Relaxed structures: NbWMo2

Films of NbWMo2 were cut with (010) or (100) faces. Each has the bulk's composition, and bare surfaces. Indices refer to the conventional cell of the ordered crystal (Immm). The in-plane lattice was held at the bulk's, and all atoms relaxed.

NbWMo2 (Immm), relaxed in r2SCAN+rVV10:
{"group": "Immm", "cell": {"a": 3.181, "b": 4.518, "c": 8.967}, "sites": [["Mo", "4j", 0, 0.5, 0.2476], ["Nb", "2a", 0, 0, 0], ["W", "2c", 0, 0, 0.5]]}

The (010) surface of NbWMo2 (Immm), 9.0 Å film, relaxed in r2SCAN:
16
Lattice="8.9879 0 0 0 3.1889 0 0 0 19.7459" pbc="T T F"
Nb 4.494 1.594 6.464
Mo 2.184 0 6.599
Mo 6.804 0 6.599
W 0 1.594 6.565
W 4.494 0 8.698
Mo 2.264 1.594 8.729
Mo 6.724 1.594 8.729
Nb 0 0 8.789
Mo 2.23 0 11.017
Mo 6.758 0 11.017
W 0 1.594 11.048
Nb 4.494 1.594 10.957
Mo 2.31 1.594 13.147
Mo 6.677 1.594 13.147
W 4.494 0 13.181
Nb 0 0 13.281

The (010) surface of NbWMo2 (Immm), 9.0 Å film, relaxed in PBEsol:
16
Lattice="8.931 0 0 0 3.1672 0 0 0 19.7459" pbc="T T F"
Nb 4.465 1.584 6.491
Mo 2.174 0 6.623
Mo 6.757 0 6.623
W 0 1.584 6.583
W 4.465 0 8.707
Mo 2.247 1.584 8.74
Mo 6.684 1.584 8.74
Nb 0 0 8.794
Mo 2.218 0 11.005
Mo 6.713 0 11.005
W 0 1.584 11.039
Nb 4.465 1.584 10.952
Mo 2.291 1.584 13.123
Mo 6.64 1.584 13.123
W 4.465 0 13.162
Nb 0 0 13.254

The (010) surface of NbWMo2 (Immm), 9.0 Å film, relaxed in r2SCAN+rVV10:
16
Lattice="8.9672 0 0 0 3.1811 0 0 0 19.7459" pbc="T T F"
Nb 4.484 1.591 6.467
Mo 2.18 0 6.602
Mo 6.787 0 6.602
W 0 1.591 6.569
W 4.484 0 8.701
Mo 2.258 1.591 8.732
Mo 6.709 1.591 8.732
Nb 0 0 8.791
Mo 2.225 0 11.013
Mo 6.742 0 11.013
W 0 1.591 11.045
Nb 4.484 1.591 10.955
Mo 2.304 1.591 13.144
Mo 6.663 1.591 13.144
W 4.484 0 13.177
Nb 0 0 13.279

The (100) surface of NbWMo2 (Immm), 9.5 Å film, relaxed in r2SCAN+rVV10:
24
Lattice="8.9672 0 0 0 4.5175 0 0 0 20.918" pbc="T T F"
Nb 4.484 2.259 6.398
Mo 2.601 0 6.59
Mo 6.366 0 6.59
W 0 2.259 6.668
Nb 0 0 7.999
Mo 2.211 2.259 8.026
Mo 6.756 2.259 8.026
W 4.484 0 8.164
Mo 2.25 0 9.682
Mo 6.717 0 9.682
W 0 2.259 9.66
Nb 4.484 2.259 9.696
Nb 0 0 11.222
Mo 2.233 2.259 11.236
Mo 6.734 2.259 11.236
W 4.484 0 11.258
W 0 2.259 12.754
Mo 2.272 0 12.892
Mo 6.695 0 12.892
Nb 4.484 2.259 12.919
W 4.484 0 14.25
Mo 1.883 2.259 14.328
Mo 7.085 2.259 14.328
Nb 0 0 14.52
